Relaxed surfaces of NiTi6N4 (Cmcm)

Miller indices refer to the conventional cell with roughly a = 3.0 Å, b = 10.2 Å, c = 15.8 Å. A slab's termination, or an adsorbate's site, needn't be the most stable one. Unless it was free, the lattice is the bulk crystal's, which may come from another functional.

A (130) slab (40 N, 10 Ni and 60 Ti atoms), relaxed in r2SCAN:
110
Lattice="6.7884 0 0 0 15.7426 0 0 0 26.0228" pbc="T T F"
Ni 1.156 3.936 7.482
Ti 3.572 3.936 7.573
Ti 6.063 2.335 7.738
Ti 6.063 5.536 7.738
N 4.077 1.915 7.864
N 4.077 5.956 7.864
N 0.062 0.61 8.284
Ti 2.122 1.279 8.276
Ti 2.122 6.592 8.276
N 0.062 7.262 8.284
Ti 4.809 0.033 8.666
Ti 4.809 7.838 8.666
N 2.744 8.485 8.702
N 2.744 15.128 8.702
Ti 0.655 9.045 9.025
Ti 0.655 14.569 9.025
N 5.485 9.815 9.051
N 5.485 13.799 9.051
Ti 3.484 10.227 9.351
Ti 3.484 13.387 9.351
Ni 6.042 3.936 9.478
Ti 5.974 11.807 9.473
Ni 1.557 11.807 9.59
Ti 1.655 3.936 9.738
Ti 4.109 2.452 9.959
Ti 4.109 5.42 9.959
N 2.089 1.913 10.17
N 2.089 5.959 10.17
Ti 0.059 1.286 10.4
Ti 0.059 6.585 10.4
N 4.818 0.635 10.604
N 4.818 7.236 10.604
Ti 2.784 0.003 10.789
Ti 2.784 7.869 10.789
N 0.731 8.5 10.966
N 0.731 15.114 10.966
Ti 5.47 9.126 11.152
Ti 5.47 14.488 11.152
N 3.476 9.796 11.356
N 3.476 13.818 11.356
Ti 1.479 10.312 11.587
Ti 1.479 13.302 11.587
Ti 3.944 11.807 11.732
Ni 3.939 3.936 11.93
Ni 6.336 11.807 11.862
Ti 6.355 3.936 11.987
Ti 2.04 2.394 12.171
Ti 2.04 5.477 12.171
N 0.054 1.932 12.423
N 0.054 5.939 12.423
Ti 4.852 1.26 12.644
Ti 4.852 6.611 12.644
N 2.801 0.634 12.827
N 2.801 7.237 12.827
Ti 0.761 0 13.011
Ti 0.761 7.871 13.011
N 5.51 8.505 13.196
N 5.51 15.109 13.196
Ti 3.459 9.131 13.378
Ti 3.459 14.482 13.378
N 1.468 9.803 13.6
N 1.468 13.811 13.6
Ti 6.271 10.266 13.852
Ti 6.271 13.348 13.852
Ti 1.956 11.807 14.036
Ni 4.372 11.807 14.092
Ni 1.975 3.936 14.161
Ti 4.367 3.936 14.291
Ti 0.043 2.441 14.436
Ti 0.043 5.43 14.436
N 4.835 1.925 14.667
N 4.835 5.947 14.667
Ti 2.841 1.255 14.87
Ti 2.841 6.617 14.87
N 0.792 0.629 15.057
N 0.792 7.243 15.057
Ti 5.527 7.874 15.234
Ti 5.527 15.74 15.234
N 3.493 8.506 15.419
N 3.493 15.108 15.419
Ti 1.464 9.158 15.623
Ti 1.464 14.456 15.623
N 6.222 9.784 15.853
N 6.222 13.83 15.853
Ti 4.202 10.323 16.064
Ti 4.202 13.291 16.064
Ti 6.656 11.807 16.285
Ni 6.754 3.936 16.432
Ti 2.337 3.936 16.55
Ni 2.27 11.807 16.544
Ti 4.827 2.356 16.672
Ti 4.827 5.515 16.672
Ti 0.868 1.174 16.998
N 2.826 1.944 16.972
N 2.826 5.927 16.972
Ti 0.868 6.697 16.998
N 5.567 0.614 17.321
N 5.567 7.257 17.321
Ti 3.502 7.905 17.357
Ti 3.502 15.709 17.357
N 1.46 8.481 17.738
Ti 6.189 9.151 17.746
Ti 6.189 14.463 17.746
N 1.46 15.133 17.738
N 4.234 9.786 18.159
N 4.234 13.827 18.159
Ti 2.248 10.207 18.284
Ti 2.248 13.407 18.284
Ti 4.739 11.807 18.45
Ni 0.366 11.807 18.541

A (012) slab (32 N, 8 Ni and 48 Ti atoms), relaxed in r2SCAN:
88
Lattice="3.0153 0 0 0 25.6483 0 0 0 28.3362" pbc="T T F"
Ti 1.508 17.052 7.455
Ti 0 19.589 7.48
Ti 0 23.2 8.11
N 1.508 15.295 8.299
Ni 1.508 21.173 8.435
N 1.508 24.517 8.436
N 0 17.857 8.549
Ti 0 0.267 9.022
N 1.508 1.766 9.176
Ti 1.508 13.543 9.268
Ti 0 16.001 9.545
Ti 0 3.164 9.664
N 1.508 4.664 9.899
Ti 1.508 18.526 9.899
Ni 1.508 10.953 10.324
Ti 0 6.084 10.362
Ti 0 21.149 10.419
Ti 1.508 23.626 10.45
N 1.508 7.57 10.51
N 0 14.096 10.466
Ti 0 8.927 10.918
N 1.508 16.708 10.912
Ti 1.508 1.382 11.243
N 0 19.298 11.253
N 0 2.748 11.634
Ti 0 12.295 11.607
N 1.508 21.911 11.641
Ni 0 25.11 11.618
Ti 1.508 14.839 11.694
Ti 1.508 4.162 11.98
Ti 0 17.469 12.221
N 0 5.685 12.288
Ti 1.508 20.011 12.601
Ti 1.508 7.177 12.653
N 0 8.651 12.926
Ti 0 22.535 13.003
Ti 1.508 10.113 13.348
N 1.508 18.09 13.547
Ti 0 1.957 13.596
N 0 11.558 13.587
Ni 0 14.846 13.627
Ti 1.508 25.118 13.588
Ti 1.508 12.901 14.028
N 0 20.703 13.958
Ti 0 5.411 14.308
N 1.508 23.258 14.378
Ni 1.508 3.467 14.71
N 1.508 6.754 14.749
Ti 1.508 16.355 14.74
Ti 0 18.842 14.748
N 0 0.222 14.79
Ti 0 8.199 14.988
Ti 1.508 21.426 15.333
N 1.508 9.661 15.41
Ti 0 11.135 15.684
Ti 0 23.95 15.735
N 1.508 12.627 16.048
Ti 1.508 0.843 16.115
Ti 0 14.151 16.356
Ti 0 3.473 16.642
Ti 1.508 6.018 16.729
N 1.508 15.564 16.702
Ni 1.508 18.851 16.718
N 0 22.05 16.695
Ti 0 16.93 17.093
N 1.508 24.663 17.083
N 0 1.605 17.424
Ti 1.508 9.386 17.419
N 0 10.743 17.826
N 1.508 4.216 17.87
Ti 0 20.335 17.887
Ti 1.508 22.812 17.917
Ni 0 7.359 18.012
Ti 1.508 12.229 17.974
N 0 13.649 18.437
Ti 0 25.434 18.437
Ti 1.508 15.149 18.672
Ti 1.508 2.312 18.791
Ti 0 4.769 19.068
N 0 16.546 19.16
Ti 1.508 18.045 19.314
N 1.508 0.456 19.788
N 0 19.443 19.901
Ni 0 22.788 19.901
N 0 3.018 20.038
Ti 1.508 20.761 20.227
Ti 0 1.26 20.881
Ti 1.508 24.371 20.856

A (132) slab (40 N, 10 Ni and 60 Ti atoms), relaxed in r2SCAN:
110
Lattice="6.7884 0 0 -2.7703 16.3723 0 0 0 26.325" pbc="T T F"
Ti 3.884 4.2 7.54
N 2.067 4.797 7.76
Ti 0.153 5.234 8.279
N 4.813 5.739 8.416
Ti 2.077 0.652 8.724
N 0.089 0.194 8.75
Ti -0.679 10.751 8.831
N -1.285 12.621 8.82
N 0.081 15.232 8.809
Ni 3.976 2.218 8.855
Ni 1.628 10.642 8.854
N 2.76 13.957 8.871
Ti 6.345 2.145 8.991
Ti 2.83 6.27 8.987
Ti 3.503 12.144 9.015
Ti 0.701 13.349 9.025
Ti -1.954 14.587 9.019
Ti 2.131 15.889 8.997
N 0.716 6.848 9.206
Ti 2.065 3.63 9.509
Ti 5.401 7.291 9.625
N 0.063 4.006 9.873
N 3.47 7.978 9.896
Ti 1.469 8.386 10.225
Ti 4.847 4.551 10.296
N 2.806 5.141 10.672
Ti 3.911 9.804 10.672
Ni 2.064 1.617 10.874
Ni -0.505 9.802 10.931
Ti 0.103 0.147 10.958
Ti 0.774 5.684 11.022
N 3.467 11.916 11.032
Ti -1.332 12.629 11.048
N 0.743 13.287 11.043
N -1.956 14.607 11.048
Ti 0.08 15.272 11.039
N 2.107 15.938 11
Ti 4.436 1.608 11.14
Ti 1.465 11.358 11.097
Ti 2.793 13.939 11.062
N 5.503 6.246 11.357
Ti 0.086 3.004 11.687
Ti 3.442 6.814 11.735
N 4.86 3.412 12.074
N 1.464 7.405 12.085
Ti 2.842 3.99 12.473
Ti -0.521 7.788 12.461
N 0.796 4.54 12.809
Ti 1.962 9.211 13.037
Ni 4.371 9.193 13.016
Ti 3.458 11.955 13.121
Ti 2.05 15.836 13.052
Ti 5.541 5.098 13.163
N 1.462 11.257 13.165
N -1.283 12.623 13.151
Ti 0.761 13.284 13.163
N 2.806 13.946 13.174
Ti -1.936 14.613 13.204
N 0.061 15.311 13.16
Ni -0.078 1.003 13.309
Ti 2.331 0.985 13.288
Ti -0.527 10.733 13.273
N 3.497 5.656 13.516
Ti 4.814 2.408 13.864
Ti 1.451 6.206 13.852
N 2.829 2.791 14.24
N -0.568 6.784 14.251
Ti 0.851 3.382 14.59
Ti 4.207 7.192 14.638
N 5.579 3.95 14.968
Ti -0.143 8.588 15.185
Ti 0.058 15.211 15.228
Ti 3.519 4.513 15.303
N -0.585 10.631 15.325
Ti 1.443 11.296 15.286
N 3.478 11.961 15.277
Ti -1.27 12.63 15.263
N 0.779 13.281 15.282
Ti 2.854 13.939 15.277
N -1.944 14.653 15.293
Ni 4.798 0.394 15.394
Ti 4.19 10.049 15.367
Ni 2.229 8.579 15.451
Ti 0.382 0.392 15.653
N 1.487 5.055 15.653
Ti -0.554 5.645 16.029
Ti 2.824 1.81 16.1
N 0.823 2.218 16.429
N 4.23 6.19 16.452
Ti 5.681 2.905 16.7
Ti 2.228 6.566 16.816
N 3.577 3.349 17.119
Ti 1.463 3.926 17.338
Ti 4.737 8.051 17.334
Ti -0.608 10.68 17.328
Ti 3.477 11.981 17.306
Ti 0.822 13.22 17.3
Ti -1.98 14.424 17.31
Ni 0.317 7.978 17.47
N 1.442 11.336 17.516
N -1.237 12.612 17.454
N 2.808 13.948 17.505
Ti 2.202 15.817 17.494
Ni -0.105 15.926 17.471
Ti 2.216 9.545 17.601
N 4.204 10.002 17.575
N -0.52 4.457 17.909
Ti 4.14 4.962 18.046
N 2.226 5.399 18.565
Ti 0.409 5.996 18.785

A (001) slab (8 N, 2 Ni and 12 Ti atoms), relaxed in r2SCAN with the first 8 atoms held:
22
Lattice="3.0153 0 0 1.5077 5.0621 0 0 0 28.9097" pbc="T T F"
N 3.015 3.675 11.917
Ti 1.508 2.262 12.538
N 3.015 0.937 13.2
Ti 3.015 4.668 13.688
Ti 3.015 1.547 15.221
Ni 1.508 3.435 15.221
Ti 3.015 4.668 16.754
N 3.015 0.937 17.243
Ni 3.015 1.638 7.335
Ti 1.508 3.521 7.452
Ti 1.508 0.431 8.861
N 1.508 4.14 9.376
Ti 3.015 2.815 10.05
N 1.508 1.403 10.644
Ti 3.015 0.009 11.267
Ti 1.508 2.262 17.933
N 3.015 3.673 18.541
Ti 3.015 0.012 19.132
N 1.508 1.396 19.815
Ti 3.015 2.867 20.431
N 1.508 4.155 21.124
Ti 1.508 0.391 21.483

A (131) slab (40 N, 10 Ni and 60 Ti atoms), relaxed in r2SCAN with the first 43 atoms held:
110
Lattice="6.7884 0 0 2.009 15.9023 0 0 0 26.5055" pbc="T T F"
Ti 2.77 7.156 11.285
N 7.52 7.753 11.573
Ni 3.984 3.107 11.802
Ti 5.462 8.342 11.841
Ti 2.06 1.547 11.885
Ti 6.396 3.088 11.934
N 6.851 1.03 12.051
Ti 4.859 0.34 12.196
N 3.469 8.963 12.174
Ti 2.06 4.582 12.318
N 4.809 15.602 12.289
Ti 2.77 14.949 12.398
Ti 1.472 9.413 12.478
N 7.52 14.295 12.507
N 6.851 5.032 12.622
Ti 5.462 13.655 12.6
N 3.469 12.965 12.746
Ti 3.924 10.907 12.862
Ti 8.26 12.448 12.911
Ti 4.859 5.653 12.955
Ni 6.336 10.888 12.994
N 2.8 6.242 13.223
Ti 7.55 6.838 13.511
N 5.511 7.435 13.799
Ni 1.975 2.789 14.028
Ti 6.839 1.229 14.111
Ti 3.452 8.024 14.067
Ti 4.387 2.77 14.16
N 4.842 0.712 14.277
Ti 2.85 0.022 14.422
N 1.46 8.645 14.4
Ti 6.839 4.264 14.544
N 2.8 15.284 14.515
Ti 7.55 14.631 14.624
Ti 6.251 9.095 14.704
N 5.511 13.977 14.733
N 4.842 4.714 14.848
Ti 3.452 13.337 14.826
N 8.249 12.647 14.971
Ti 1.915 10.589 15.088
Ti 6.251 12.13 15.137
Ti 2.85 5.335 15.181
Ni 4.327 10.57 15.22
N 4.084 1.702 7.541
Ti 6.068 2.14 7.495
Ni 1.164 3.746 7.455
Ti 3.572 3.731 7.541
N 0.073 0.362 7.789
Ti 2.129 1.027 7.871
Ti 6.064 5.275 7.939
N 4.762 15.001 8.035
N 4.079 5.675 8.109
Ti 6.834 15.645 8.091
N 7.504 13.675 8.201
Ti 2.706 14.421 8.288
Ti 8.086 11.82 8.467
Ti 5.503 13.223 8.476
Ti 2.123 6.242 8.615
Ni 3.604 11.737 8.551
N 6.85 6.901 8.724
Ti 4.811 7.406 9.187
N 2.751 8.032 9.318
Ni 6.029 3.455 9.466
Ti 4.104 1.915 9.694
Ti 1.656 3.42 9.693
Ti 7.44 8.554 9.71
N 2.095 1.362 9.838
N 5.483 9.238 9.908
Ti 6.864 0.712 9.981
N 4.827 0.045 10.096
Ti 4.102 4.861 10.115
Ti 3.492 9.682 10.162
Ti 4.799 15.289 10.206
N 2.746 14.643 10.298
N 2.091 5.354 10.406
Ti 7.465 13.993 10.399
Ti 5.935 11.154 10.479
N 5.481 13.289 10.519
Ti 6.858 5.942 10.728
Ni 1.525 11.206 10.679
Ti 3.483 12.757 10.661
N 4.816 6.553 11.024
N 0.802 5.938 15.444
Ti 5.538 6.532 15.72
N 3.507 7.125 15.995
Ti 4.836 0.871 16.326
Ni 6.774 2.46 16.286
Ti 1.466 7.75 16.3
Ti 2.345 2.437 16.41
Ti 2.877 15.561 16.516
N 2.837 0.422 16.583
Ti 4.847 3.956 16.749
N 6.254 8.363 16.654
Ti 5.51 14.315 16.73
N 7.584 14.97 16.771
Ti 4.242 8.779 16.942
Ti 8.219 13.027 16.942
N 3.481 13.69 17.016
N 2.839 4.305 17.146
Ti 0.9 5.099 17.279
Ti 6.762 10.353 17.28
Ti 4.239 11.886 17.285
N 6.232 12.348 17.278
Ni 2.348 10.283 17.437
N 5.604 5.574 17.658
Ti 3.49 6.18 17.795
N 1.504 6.791 18.297
Ti 6.164 7.314 18.37
N 4.245 7.805 18.818
Ti 2.433 8.433 18.967

A (025) slab (32 N, 8 Ni and 48 Ti atoms), relaxed in r2SCAN with the first 37 atoms held:
88
Lattice="3.0153 0 0 1.5077 29.8071 0 0 0 27.4941" pbc="T T F"
N 3.015 10.249 11.408
Ni 3.015 16.497 11.403
N 3.015 27.598 11.418
Ti 1.508 11.778 11.627
N 3.015 13.252 11.765
Ti 1.508 14.641 12.053
Ti 3.015 20.558 12.123
Ti 1.508 18.1 12.4
Ti 1.508 23.209 12.417
Ti 3.015 25.791 12.548
Ti 3.015 3.675 12.697
Ti 1.508 28.373 12.68
Ti 1.508 1.217 12.973
Ti 3.015 7.135 13.044
N 1.508 8.523 13.332
Ti 3.015 9.998 13.47
Ni 1.508 5.278 13.694
N 1.508 11.526 13.689
N 3.015 23.984 13.679
N 1.508 26.635 13.817
Ti 3.015 13.037 13.885
N 3.015 29.246 13.954
N 3.015 2.09 14.091
N 1.508 14.548 14.082
Ni 1.508 20.796 14.076
Ti 3.015 16.076 14.301
N 1.508 17.551 14.438
Ti 3.015 18.939 14.727
Ti 1.508 24.857 14.797
Ti 3.015 22.399 15.073
Ti 3.015 27.508 15.091
Ti 3.015 0.283 15.222
Ti 1.508 2.865 15.353
Ti 1.508 7.973 15.371
Ti 3.015 5.515 15.647
Ti 1.508 11.433 15.717
N 3.015 12.822 16.006
Ti 1.508 24.854 7.486
Ti 3.015 22.325 7.711
Ti 1.508 28.491 7.748
N 1.508 0.03 7.924
Ti 3.015 1.484 8.347
N 1.508 2.991 8.333
Ni 3.015 26.517 8.293
Ti 3.015 4.436 8.665
N 1.508 5.95 8.742
N 3.015 20.655 8.726
N 1.508 23.241 8.721
Ni 1.508 12.27 8.943
Ti 3.015 7.41 9.06
N 1.508 8.905 9.066
Ti 3.015 10.264 9.377
Ti 3.015 13.849 9.843
Ti 3.015 19.009 9.879
Ti 1.508 21.485 9.884
Ti 3.015 24.045 10.002
Ti 3.015 29.174 10.025
Ti 1.508 26.711 10.273
Ti 1.508 2.833 10.43
N 3.015 4.234 10.667
Ti 1.508 5.672 10.862
Ni 3.015 0.967 11.026
N 3.015 7.214 11.014
N 1.508 19.691 11.001
Ti 1.508 8.739 11.244
N 3.015 22.337 11.175
N 1.508 24.945 11.274
Ti 1.508 14.319 16.048
N 3.015 15.787 16.377
N 1.508 28.3 16.385
N 1.508 1.12 16.517
Ni 3.015 9.48 16.487
Ti 1.508 17.325 16.46
N 3.015 3.715 16.596
N 1.508 6.399 16.762
N 3.015 18.762 16.809
Ti 1.508 20.278 16.781
Ni 3.015 25.025 16.778
N 3.015 21.732 17.189
Ti 1.508 23.075 17.354
Ti 3.015 29.166 17.463
Ti 1.508 26.651 17.598
Ti 3.015 2.071 17.797
Ti 1.508 4.617 17.839
Ti 3.015 7.082 17.883
N 3.015 5.436 19.036
N 1.508 2.839 19.079
Ti 3.015 3.793 19.98

A (133) slab (40 N, 10 Ni and 60 Ti atoms), relaxed in r2SCAN with the first 42 atoms held:
110
Lattice="6.7884 0 0 -0.7613 17.1269 0 0 0 25.5504" pbc="T T F"
Ti 1.472 7.333 10.827
Ti 0.761 4.578 11.155
Ti 0.051 1.823 11.484
N 5.511 5.08 11.588
Ti 3.924 8.675 11.586
Ni 6.336 8.623 11.709
N 4.842 2.179 11.894
Ti 3.452 5.578 12
Ti 1.472 10.151 12.034
N 3.469 10.693 12.008
Ti 5.462 11.397 12.047
N 0.732 12.04 12.124
Ti 2.77 12.699 12.188
N 4.809 13.358 12.253
Ti 0.079 14.001 12.33
Ti 4.069 15.247 12.343
Ti 2.85 2.692 12.377
N 2.071 14.705 12.369
N 1.46 6.092 12.483
Ni 5.993 16.775 12.668
N 0.791 3.191 12.789
Ti 1.617 16.722 12.791
Ti 6.251 6.447 12.893
Ti 5.541 3.693 13.222
Ti 4.83 0.938 13.55
N 3.502 4.194 13.655
Ti 1.915 7.79 13.653
Ni 4.327 7.737 13.775
N 2.833 1.293 13.961
Ti 1.443 4.693 14.067
Ti 6.251 9.265 14.101
N 1.46 9.808 14.075
Ti 3.452 10.512 14.114
N 5.511 11.154 14.191
Ti 0.761 11.813 14.255
N 2.8 12.472 14.32
Ti 0.84 1.807 14.444
Ti 4.859 13.115 14.397
N 0.062 13.819 14.435
Ti 2.06 14.361 14.41
N 6.24 5.206 14.55
Ni 3.984 15.889 14.735
Ti 3.89 3.506 7.514
Ni 3.574 10.635 7.587
Ti 1.266 10.67 7.601
N 2.076 4.08 7.829
N 0.726 12.545 7.807
Ti 5.513 12.056 7.969
N 4.77 13.877 7.99
Ti 2.709 13.251 8.081
N 2.091 15.157 8.077
Ti 0.05 14.484 8.207
N -0.676 16.508 8.166
Ti 1.312 16.949 8.23
Ti 4.139 15.789 8.331
Ti 0.149 4.454 8.387
Ni 3.969 1.381 8.556
N 4.815 4.885 8.587
N 5.351 7.969 8.59
Ti 6.341 1.294 8.68
Ti 3.538 8.319 8.758
Ti 2.809 5.388 9.199
Ti 2.063 2.698 9.411
Ti 5.98 9.571 9.437
N 0.731 5.907 9.547
Ni 1.554 9.582 9.651
N 0.061 3.039 9.804
Ti 5.461 6.478 9.808
Ti 3.492 11.026 9.924
N 5.487 11.608 9.954
Ti 0.698 12.31 10.02
N 2.756 12.952 10.081
Ti 4.798 13.604 10.163
N 0.052 14.267 10.223
Ti 4.86 3.559 10.319
Ti 2.086 14.929 10.286
N 4.108 15.603 10.32
Ti -0.668 16.176 10.331
N 3.46 7.014 10.371
Ni 2.032 0.524 10.506
Ti 4.426 0.485 10.736
N 2.802 4.065 10.742
N 5.582 2.326 14.835
Ti 4.263 5.538 14.982
Ti -0.394 15.861 15.016
Ti 3.495 2.793 15.246
Ti 2.799 0.069 15.705
N 1.49 3.37 15.729
Ti -0.034 6.954 15.691
Ni 2.343 6.893 15.818
N 0.815 0.457 16.075
Ti 6.196 3.797 16.112
Ti 4.242 8.446 16.104
Ti 1.422 9.621 16.073
N 6.228 8.888 16.217
Ti 5.496 10.924 16.205
N 3.471 10.246 16.313
Ti 2.841 12.161 16.322
Ti 5.615 0.98 16.355
N 0.785 11.537 16.417
Ti 0.038 13.367 16.44
N 4.242 4.284 16.629
N 4.827 12.867 16.598
Ni 1.923 14.827 16.737
Ti 4.223 14.737 16.757
Ti 2.339 4.803 16.936
N 3.515 1.438 16.962
Ti 1.341 2.027 17.214
N 6.203 2.408 17.688
Ti 4.307 2.857 17.954

A (013) slab (40 N, 10 Ni and 60 Ti atoms), relaxed in r2SCAN with the first 61 atoms held:
110
Lattice="3.0153 0 0 0 34.2103 0 0 0 29.1147" pbc="T T F"
Ti 0 4.929 12.009
Ni 1.508 22.105 12.046
Ti 0 8.405 12.084
N 1.508 9.812 12.263
Ti 0 11.293 12.285
N 1.508 12.833 12.384
Ti 1.508 26.21 12.447
Ti 0 34.045 12.391
Ti 1.508 2.5 12.477
Ti 0 14.355 12.462
N 1.508 15.877 12.539
Ti 0 28.876 12.533
Ti 1.508 31.46 12.462
Ti 0 17.418 12.639
N 1.508 18.898 12.66
Ti 0 20.305 12.839
Ni 1.508 6.605 12.878
Ti 0 23.781 12.915
N 0 3.457 13.523
N 1.508 0.804 13.593
N 1.508 29.747 13.73
N 0 32.401 13.66
Ti 1.508 9.423 14.338
Ti 1.508 12.899 14.414
Ni 0 26.6 14.375
N 0 14.306 14.593
Ti 1.508 15.787 14.614
Ti 1.508 4.329 14.72
N 0 17.328 14.714
Ti 0 1.744 14.791
Ti 0 6.994 14.806
Ti 1.508 18.849 14.791
Ti 0 30.705 14.776
N 0 20.371 14.869
Ti 1.508 33.37 14.862
Ti 1.508 21.912 14.968
N 0 23.393 14.99
Ni 0 11.099 15.207
Ti 1.508 24.8 15.169
Ti 1.508 28.276 15.244
N 0 5.298 15.922
N 1.508 7.952 15.852
N 1.508 2.685 15.99
N 0 0.031 16.06
Ti 0 13.918 16.668
Ti 0 17.394 16.743
Ni 1.508 31.094 16.705
N 1.508 18.801 16.922
Ti 0 20.281 16.944
Ti 0 8.823 17.05
N 1.508 21.822 17.043
Ti 1.508 0.989 17.106
Ti 1.508 6.239 17.121
Ti 1.508 11.489 17.135
Ti 0 23.344 17.121
Ti 0 3.654 17.192
N 1.508 24.865 17.198
Ti 0 26.406 17.298
N 1.508 27.887 17.319
Ni 1.508 15.594 17.537
Ti 0 29.294 17.498
N 1.508 0.92 7.53
Ti 0 30.124 7.482
Ti 0 33.773 7.459
Ni 1.508 13.207 7.61
N 1.508 3.901 7.713
Ti 0 2.402 7.842
Ti 0 5.371 7.931
N 1.508 6.883 7.883
Ti 1.508 27.621 7.908
N 1.508 9.853 7.971
Ti 0 8.358 8.086
Ti 0 11.234 8.161
Ni 1.508 31.844 8.152
Ti 0 14.859 8.393
N 0 28.615 8.843
N 1.508 26.037 9.053
Ti 1.508 0.425 9.675
Ni 0 17.628 9.731
Ti 1.508 3.909 9.816
N 0 5.326 9.943
Ti 1.508 6.779 10.023
N 0 8.326 10.054
Ti 0 26.957 10.142
Ti 1.508 29.516 10.057
Ti 0 32.193 10.113
Ti 1.508 9.862 10.156
N 0 11.381 10.174
Ti 1.508 12.914 10.297
Ti 1.508 24.489 10.334
N 0 14.406 10.352
Ti 1.508 15.852 10.525
Ni 0 2.097 10.554
Ti 1.508 19.25 10.663
N 1.508 33.169 11.168
N 0 30.515 11.255
N 0 25.258 11.397
N 1.508 27.909 11.363
Ti 0 32.747 17.437
N 1.508 9.765 18.229
N 0 12.466 18.176
N 1.508 4.493 18.436
N 0 7.165 18.351
Ti 1.508 13.229 19.241
Ti 0 5.477 19.345
Ti 0 10.768 19.388
Ti 1.508 8.212 19.565
N 1.508 11.686 20.516
N 0 9.089 20.767
Ti 1.508 10.123 21.586

A (027) slab (40 N, 10 Ni and 60 Ti atoms), relaxed in r2SCAN with the first 63 atoms held:
110
Lattice="3.0153 0 0 1.5077 38.7746 0 0 0 29.2405" pbc="T T F"
N 1.508 24.765 12
Ti 1.508 10.867 12.227
N 3.015 22.12 12.229
Ti 1.508 1.43 12.341
N 3.015 2.954 12.327
Ti 1.508 4.498 12.334
N 3.015 5.977 12.266
Ti 3.015 34.243 12.322
Ti 3.015 37.137 12.349
Ti 1.508 7.392 12.361
N 1.508 35.658 12.416
N 1.508 38.681 12.355
N 1.508 19.516 12.454
Ti 3.015 30.769 12.456
N 3.015 16.871 12.683
Ti 3.015 25.706 13.143
Ti 1.508 28.372 13.068
Ni 1.508 32.494 13.222
Ti 1.508 23.131 13.369
Ni 1.508 13.768 13.516
Ti 3.015 20.555 13.595
Ti 1.508 17.889 13.67
N 3.015 29.391 14.055
N 1.508 10.603 14.322
Ti 3.015 15.493 14.282
N 1.508 26.746 14.284
Ti 3.015 0.095 14.377
Ti 3.015 2.989 14.404
N 1.508 4.533 14.41
Ti 3.015 6.057 14.396
N 1.508 7.58 14.383
Ti 3.015 9.124 14.389
Ti 3.015 12.019 14.416
N 1.508 1.51 14.471
N 3.015 24.142 14.509
Ti 1.508 35.395 14.511
N 1.508 21.497 14.738
Ti 3.015 32.998 15.123
Ti 1.508 30.332 15.198
Ni 3.015 37.12 15.277
Ti 3.015 27.757 15.424
Ni 3.015 18.394 15.571
Ti 3.015 22.516 15.725
Ti 1.508 25.182 15.65
N 1.508 34.017 16.11
Ti 1.508 20.119 16.337
N 3.015 31.372 16.339
Ti 1.508 4.721 16.432
N 3.015 12.206 16.438
Ti 1.508 13.75 16.444
N 3.015 15.23 16.377
N 3.015 6.136 16.527
Ti 1.508 7.615 16.459
N 3.015 9.159 16.466
Ti 1.508 10.683 16.452
Ti 1.508 16.645 16.471
Ti 1.508 1.246 16.566
N 1.508 28.768 16.564
N 3.015 26.123 16.793
Ti 1.508 37.624 17.179
Ni 3.015 2.972 17.333
Ti 3.015 34.959 17.253
Ti 1.508 32.383 17.479
Ni 1.508 38.763 7.568
N 1.508 35.438 8.129
Ti 1.508 1.684 8.249
Ti 3.015 25.136 8.24
N 1.508 26.492 8.232
N 1.508 29.48 8.229
N 1.508 32.468 8.221
Ti 3.015 36.828 8.236
Ti 3.015 33.953 8.334
Ti 3.015 27.997 8.448
Ti 3.015 30.961 8.361
Ti 3.015 21.5 8.478
Ti 1.508 19.023 9.045
Ni 1.508 23.255 9.055
Ni 1.508 4.534 9.422
N 3.015 20.07 9.922
N 1.508 1.354 10.232
N 3.015 37.098 10.236
Ti 3.015 2.81 10.317
Ti 3.015 6.22 10.255
N 1.508 17.508 10.283
Ti 1.508 29.616 10.332
N 3.015 34.04 10.302
Ti 1.508 35.58 10.311
Ti 1.508 38.637 10.266
Ti 1.508 26.128 10.402
N 3.015 31.037 10.371
Ti 1.508 32.494 10.364
Ti 3.015 23.722 10.984
Ti 1.508 21.042 11.079
Ni 3.015 27.843 11.168
Ti 3.015 18.487 11.313
Ni 3.015 9.174 11.451
Ti 1.508 16.042 11.659
Ti 1.508 27.143 17.673
Ti 3.015 29.855 17.731
N 3.015 38.665 18.158
N 1.508 35.975 18.375
N 3.015 33.394 18.651
N 1.508 30.741 18.907
Ti 3.015 0.72 19.173
Ti 3.015 37.048 19.473
Ti 3.015 31.788 19.759
Ti 1.508 34.514 19.808
N 1.508 38.033 20.541
N 3.015 35.458 20.951
Ti 1.508 36.542 21.708
